Relaxed surfaces of W7Mo (R-3m)

Miller indices refer to the conventional cell with roughly a = 9.0 Å, c = 11.0 Å. A slab's termination, or an adsorbate's site, needn't be the most stable one. Unless it was free, the lattice is the bulk crystal's, which may come from another functional.

A (10-11) slab (4 Mo and 28 W atoms), relaxed in RPBE:
32
Lattice="6.3881 0 0 -0.0001 6.3881 0 0 0 25.9215" pbc="T T F"
W 2.396 0.798 7.535
W 5.589 0.799 7.536
Mo 2.395 3.993 7.514
W 5.59 3.993 7.535
W 0.8 2.397 8.944
W 3.991 2.398 8.941
W 0.8 5.588 8.945
W 3.991 5.588 8.944
W 2.397 0.8 10.591
W 5.588 0.8 10.593
W 2.397 3.991 10.59
W 5.588 3.991 10.591
W 0.799 2.397 12.156
Mo 3.992 2.396 12.15
W 0.799 5.589 12.154
W 3.991 5.589 12.156
W 2.396 0.8 13.765
W 5.588 0.8 13.767
Mo 2.395 3.993 13.771
W 5.588 3.992 13.765
W 0.799 2.397 15.331
W 3.991 2.397 15.332
W 0.799 5.589 15.328
W 3.991 5.589 15.331
W 2.397 0.801 16.977
W 5.588 0.8 16.976
W 2.397 3.991 16.98
W 5.587 3.991 16.977
W 0.797 2.396 18.386
Mo 3.992 2.396 18.407
W 0.799 5.589 18.386
W 3.992 5.591 18.386

A (10-11) slab with H2O added as an adsorbate (2 H, 4 Mo, 1 O and 28 W atoms), relaxed in RPBE with the first 20 atoms held:
35
Lattice="6.3881 0 0 -0.0001 6.3881 0 0 0 25.9215" pbc="T T F"
W 2.396 0.798 6.285
W 5.589 0.799 6.286
Mo 2.395 3.993 6.264
W 5.59 3.993 6.285
W 0.8 2.397 7.694
W 3.991 2.398 7.691
W 0.8 5.588 7.695
W 3.991 5.588 7.694
W 2.397 0.8 9.341
W 5.588 0.8 9.343
W 2.397 3.991 9.34
W 5.588 3.991 9.341
W 0.799 2.397 10.906
Mo 3.992 2.396 10.9
W 0.799 5.589 10.904
W 3.991 5.589 10.906
W 2.396 0.8 12.515
W 5.588 0.8 12.517
Mo 2.395 3.993 12.521
W 5.588 3.992 12.515
W 0.786 2.404 14.094
W 4.004 2.388 14.093
W 0.807 5.579 14.092
W 3.983 5.596 14.09
W 2.374 0.823 15.71
W 5.618 0.774 15.71
W 2.42 3.957 15.714
W 5.562 4.027 15.709
Mo 4.225 2.199 17.213
W 0.626 2.548 17.232
W 1.005 5.408 17.193
W 3.796 5.763 17.202
H 1.827 1.516 19.406
O 1.229 2.301 19.463
H 1.824 3.062 19.629

A (10-11) slab with H2O added as an adsorbate (2 H, 4 Mo, 1 O and 28 W atoms), relaxed in RPBE with the first 20 atoms held:
35
Lattice="6.3881 0 0 -0.0001 6.3881 0 0 0 25.9215" pbc="T T F"
W 2.396 0.798 6.285
W 5.589 0.799 6.286
Mo 2.395 3.993 6.264
W 5.59 3.993 6.285
W 0.8 2.397 7.694
W 3.991 2.398 7.691
W 0.8 5.588 7.695
W 3.991 5.588 7.694
W 2.397 0.8 9.341
W 5.588 0.8 9.343
W 2.397 3.991 9.34
W 5.588 3.991 9.341
W 0.799 2.397 10.906
Mo 3.992 2.396 10.9
W 0.799 5.589 10.904
W 3.991 5.589 10.906
W 2.396 0.8 12.515
W 5.588 0.8 12.517
Mo 2.395 3.993 12.521
W 5.588 3.992 12.515
W 0.789 2.391 14.091
W 4.003 2.412 14.098
W 0.805 5.599 14.091
W 3.988 5.579 14.092
W 2.422 0.823 15.7
W 5.558 0.776 15.719
W 2.365 3.961 15.711
W 5.62 4.015 15.709
W 0.641 2.199 17.19
W 3.819 5.391 17.19
W 0.997 5.797 17.21
Mo 4.159 2.626 17.266
H 3.217 1.326 19.459
O 3.986 1.94 19.516
H 4.76 1.353 19.641

A (10-11) slab with H2O added as an adsorbate (2 H, 4 Mo, 1 O and 28 W atoms), relaxed in RPBE with the first 20 atoms held:
35
Lattice="6.3881 0 0 -0.0001 6.3881 0 0 0 25.9215" pbc="T T F"
W 2.396 0.798 6.285
W 5.589 0.799 6.286
Mo 2.395 3.993 6.264
W 5.59 3.993 6.285
W 0.8 2.397 7.694
W 3.991 2.398 7.691
W 0.8 5.588 7.695
W 3.991 5.588 7.694
W 2.397 0.8 9.341
W 5.588 0.8 9.343
W 2.397 3.991 9.34
W 5.588 3.991 9.341
W 0.799 2.397 10.906
Mo 3.992 2.396 10.9
W 0.799 5.589 10.904
W 3.991 5.589 10.906
W 2.396 0.8 12.515
W 5.588 0.8 12.517
Mo 2.395 3.993 12.521
W 5.588 3.992 12.515
W 0.787 2.407 14.093
W 4.003 2.386 14.094
W 0.805 5.579 14.091
W 3.987 5.599 14.088
W 2.367 0.821 15.707
W 5.617 0.78 15.72
W 2.42 3.959 15.707
W 5.564 4.013 15.72
Mo 4.162 2.183 17.202
W 0.642 2.573 17.239
W 0.989 5.396 17.193
W 3.808 5.761 17.194
O 0.569 2.267 19.565
H 0.099 1.408 19.653
H 6.332 2.939 19.905

A (10-11) slab (4 Mo and 28 W atoms), relaxed in RPBE with the first 20 atoms held:
32
Lattice="6.3881 0 0 -0.0001 6.3881 0 0 0 25.9215" pbc="T T F"
W 2.396 0.798 6.285
W 5.589 0.799 6.286
Mo 2.395 3.993 6.264
W 5.59 3.993 6.285
W 0.8 2.397 7.694
W 3.991 2.398 7.691
W 0.8 5.588 7.695
W 3.991 5.588 7.694
W 2.397 0.8 9.341
W 5.588 0.8 9.343
W 2.397 3.991 9.34
W 5.588 3.991 9.341
W 0.799 2.397 10.906
Mo 3.992 2.396 10.9
W 0.799 5.589 10.904
W 3.991 5.589 10.906
W 2.396 0.8 12.515
W 5.588 0.8 12.517
Mo 2.395 3.993 12.521
W 5.588 3.992 12.515
W 0.79 2.404 14.091
W 4.003 2.385 14.094
W 0.808 5.58 14.09
W 3.984 5.598 14.091
W 2.37 0.825 15.714
W 5.613 0.776 15.713
W 2.424 3.964 15.708
W 5.564 4.019 15.714
Mo 4.197 2.192 17.223
W 0.632 2.577 17.193
W 0.989 5.4 17.199
W 3.812 5.756 17.193

A (10-11) slab with NH3 added as an adsorbate (3 H, 4 Mo, 1 N and 28 W atoms), relaxed in RPBE with the first 20 atoms held:
36
Lattice="6.3881 0 0 -0.0001 6.3881 0 0 0 25.9215" pbc="T T F"
W 2.396 0.798 6.285
W 5.589 0.799 6.286
Mo 2.395 3.993 6.264
W 5.59 3.993 6.285
W 0.8 2.397 7.694
W 3.991 2.398 7.691
W 0.8 5.588 7.695
W 3.991 5.588 7.694
W 2.397 0.8 9.341
W 5.588 0.8 9.343
W 2.397 3.991 9.34
W 5.588 3.991 9.341
W 0.799 2.397 10.906
Mo 3.992 2.396 10.9
W 0.799 5.589 10.904
W 3.991 5.589 10.906
W 2.396 0.8 12.515
W 5.588 0.8 12.517
Mo 2.395 3.993 12.521
W 5.588 3.992 12.515
W 0.811 2.388 14.094
W 3.978 2.407 14.095
W 0.794 5.599 14.09
W 3.995 5.579 14.089
W 2.427 0.774 15.715
W 5.564 0.834 15.7
W 2.363 4.013 15.727
W 5.614 3.968 15.707
Mo 3.807 2.612 17.211
W 4.185 5.415 17.201
W 0.597 5.793 17.191
W 0.956 2.213 17.256
N 0.856 2.49 19.539
H 1.179 3.435 19.779
H 6.272 2.403 19.856
H 1.425 1.812 20.052

A (10-11) slab with NH3 added as an adsorbate (3 H, 4 Mo, 1 N and 28 W atoms), relaxed in RPBE with the first 20 atoms held:
36
Lattice="6.3881 0 0 -0.0001 6.3881 0 0 0 25.9215" pbc="T T F"
W 2.396 0.798 6.285
W 5.589 0.799 6.286
Mo 2.395 3.993 6.264
W 5.59 3.993 6.285
W 0.8 2.397 7.694
W 3.991 2.398 7.691
W 0.8 5.588 7.695
W 3.991 5.588 7.694
W 2.397 0.8 9.341
W 5.588 0.8 9.343
W 2.397 3.991 9.34
W 5.588 3.991 9.341
W 0.799 2.397 10.906
Mo 3.992 2.396 10.9
W 0.799 5.589 10.904
W 3.991 5.589 10.906
W 2.396 0.8 12.515
W 5.588 0.8 12.517
Mo 2.395 3.993 12.521
W 5.588 3.992 12.515
W 0.788 2.402 14.093
W 4.003 2.385 14.096
W 0.807 5.581 14.092
W 3.986 5.6 14.093
W 2.369 0.833 15.715
W 5.614 0.774 15.713
W 2.422 3.966 15.704
W 5.555 4.019 15.714
W 0.625 2.59 17.189
W 0.998 5.391 17.211
W 3.797 5.762 17.189
Mo 4.194 2.195 17.282
N 4.029 2.352 19.597
H 3.076 2.113 19.89
H 4.215 3.317 19.889
H 4.682 1.734 20.086
